Relaxed surfaces of PdSe2 (P-3m1)

Miller indices refer to the conventional cell with roughly a = 3.8 Å, c = 4.9 Å. A slab's termination, or an adsorbate's site, needn't be the most stable one. Unless it was free, the lattice is the bulk crystal's, which may come from another functional.

A (0001) slab (2 Pd and 4 Se atoms), relaxed in r2SCAN:
6
Lattice="3.7585 0 0 -1.8792 3.2549 0 0 0 21.9014" pbc="T T F"
Se 1.879 1.085 7.131
Pd 0 0 8.433
Se 0 2.17 9.709
Se 1.879 1.085 12.192
Pd 0 0 13.468
Se 0 2.17 14.77

A (0001) slab with O added as an adsorbate (1 O, 6 Pd and 12 Se atoms), relaxed in r2SCAN with the first 9 atoms held:
19
Lattice="0 6.5098 0 -5.6377 3.2549 0 0 0 21.9014" pbc="T T F"
Se -1.879 1.085 5.881
Se -3.758 4.34 5.881
Se 0 4.34 5.881
Pd 0 0 7.183
Pd -1.879 3.255 7.183
Pd -3.758 6.51 7.183
Se -3.758 2.17 8.459
Se 0 2.17 8.459
Se -1.879 5.425 8.459
Se -1.833 1.112 10.903
Se 0 4.286 10.903
Se -3.805 4.367 10.903
Pd -1.915 3.276 12.203
Pd -3.723 6.531 12.203
Pd 0 6.468 12.203
Se 0 2.17 13.433
Se -3.758 2.17 13.514
Se -1.879 5.425 13.514
O 0 2.17 15.067

A (0001) slab with O added as an adsorbate (1 O, 6 Pd and 12 Se atoms), relaxed in r2SCAN with the first 9 atoms held:
19
Lattice="0 6.5098 0 -5.6377 3.2549 0 0 0 21.9014" pbc="T T F"
Se -1.879 1.085 5.881
Se -3.758 4.34 5.881
Se 0 4.34 5.881
Pd 0 0 7.183
Pd -1.879 3.255 7.183
Pd -3.758 6.51 7.183
Se -3.758 2.17 8.459
Se 0 2.17 8.459
Se -1.879 5.425 8.459
Se -1.665 0.961 10.621
Se -3.591 4.353 11.013
Se -5.565 7.443 11.013
Pd -5.552 3.205 12.1
Pd -1.837 3.076 12.208
Pd -3.582 6.563 12.208
Se -3.752 2.166 13.477
Se -0.229 1.894 13.649
Se -1.754 5.761 13.649
O -1.345 0.777 14.657
